Relaxed crystal structures

Ag3BiF6 (P21/c), relaxed in r2SCAN+rVV10:
{"group": "P2_1/c", "cell": {"a": 5.881, "b": 6.365, "c": 9.365, "beta": 118.91}, "sites": [["Ag", "2a", 0, 0, 0], ["Ag", "4e", 0.1954, 0.0815, 0.7435], ["Bi", "2d", 0.5, 0, 0.5], ["F", "4e", 0.1261, 0.1679, 0.4418], ["F", "4e", 0.2378, 0.7178, 0.4059], ["F", "4e", 0.4174, 0.092, 0.2457]]}

Ag3InF6 (P21/c), relaxed in r2SCAN+rVV10:
{"group": "P2_1/n", "cell": {"a": 5.65, "b": 6.353, "c": 8.045, "beta": 97.23}, "sites": [["In", "2a", 0, 0, 0], ["Ag", "2d", 0, 0, 0.5], ["Ag", "4e", 0.5511, 0.921, 0.2512], ["F", "4e", 0.1542, 0.0759, 0.2409], ["F", "4e", 0.697, 0.1634, 0.0488], ["F", "4e", 0.1541, 0.2696, 0.9153]]}

Na3TlF6 (P21/c), relaxed in r2SCAN+rVV10:
{"group": "P2_1/n", "cell": {"a": 5.635, "b": 5.884, "c": 8.181, "beta": 92.11}, "sites": [["Tl", "2a", 0, 0, 0], ["Na", "2d", 0, 0, 0.5], ["Na", "4e", 0.5198, 0.9366, 0.2346], ["F", "4e", 0.1443, 0.0823, 0.2432], ["F", "4e", 0.6826, 0.1806, 0.0581], ["F", "4e", 0.1814, 0.2988, 0.9101]]}

Li3TlF6 (P21/c), relaxed in r2SCAN+rVV10:
{"group": "P2_1/n", "cell": {"a": 5.161, "b": 5.242, "c": 7.965, "beta": 91.09}, "sites": [["Tl", "2a", 0, 0, 0], ["Li", "2d", 0, 0, 0.5], ["Li", "4e", 0.4885, 0.9776, 0.2468], ["F", "4e", 0.1485, 0.1266, 0.2505], ["F", "4e", 0.6438, 0.177, 0.0782], ["F", "4e", 0.1728, 0.3477, 0.9177]]}

TlAg3F6 (P21/c), relaxed in r2SCAN+rVV10:
{"group": "P2_1/n", "cell": {"a": 5.737, "b": 6.366, "c": 8.153, "beta": 97.74}, "sites": [["Tl", "2a", 0, 0, 0], ["Ag", "2d", 0, 0, 0.5], ["Ag", "4e", 0.549, 0.9183, 0.2471], ["F", "4e", 0.1626, 0.081, 0.2491], ["F", "4e", 0.6885, 0.1683, 0.0555], ["F", "4e", 0.1616, 0.2797, 0.9141]]}

Ag3InF6 (R3), relaxed in r2SCAN+rVV10:
{"group": "R3", "cell": {"a": 6.166, "c": 13.007}, "sites": [["In", "3a", 0, 0, 0], ["Ag", "3a", 0, 0, 0.5187], ["Ag", "3a", 0, 0, 0.2771], ["Ag", "3a", 0, 0, 0.7432], ["F", "9b", 0.0347, 0.3085, 0.0779], ["F", "9b", 0.993, 0.7246, 0.9046]]}

Ag3InF6 (P-31c), relaxed in r2SCAN+rVV10:
{"group": "P-31c", "cell": {"a": 6.14, "c": 8.845}, "sites": [["In", "2a", 0, 0, 0.25], ["Ag", "2c", "1/3", "2/3", 0.25], ["Ag", "4f", "1/3", "2/3", 0.5747], ["F", "12i", 0.2824, -0.0126, 0.3744]]}

Hg3GaF6 (R-3m), relaxed in r2SCAN+rVV10:
{"group": "R-3m", "cell": {"a": 7.676, "c": 20.478}, "sites": [["Hg", "18h", 0.1509, 0.8491, 0.2723], ["Ga", "6c", 0, 0, 0.1154], ["F", "18h", 0.1182, 0.8818, 0.1713], ["F", "18h", 0.1192, 0.8808, 0.9312]]}

Ag3InF6 (R-3), relaxed in r2SCAN+rVV10:
{"group": "R-3", "cell": {"a": 8.746, "c": 13.167}, "sites": [["In", "3a", 0, 0, 0], ["In", "3b", 0, 0, 0.5], ["Ag", "18f", 0.046, 0.2094, 0.2357], ["F", "18f", -0.0007, 0.1961, 0.4107], ["F", "18f", 0.2017, 0.1639, 0.0983]]}

Ag3InF6 (P42/mcm), relaxed in r2SCAN+rVV10:
{"group": "P4_2/mcm", "cell": {"a": 6.028, "c": 7.687}, "sites": [["Ag", "2b", 0, 0, 0.25], ["Ag", "4f", 0, 0.5, 0], ["In", "2d", 0.5, 0.5, 0.25], ["F", "4i", 0.3543, 0.3543, 0], ["F", "8o", 0.2622, 0.2622, 0.32]]}
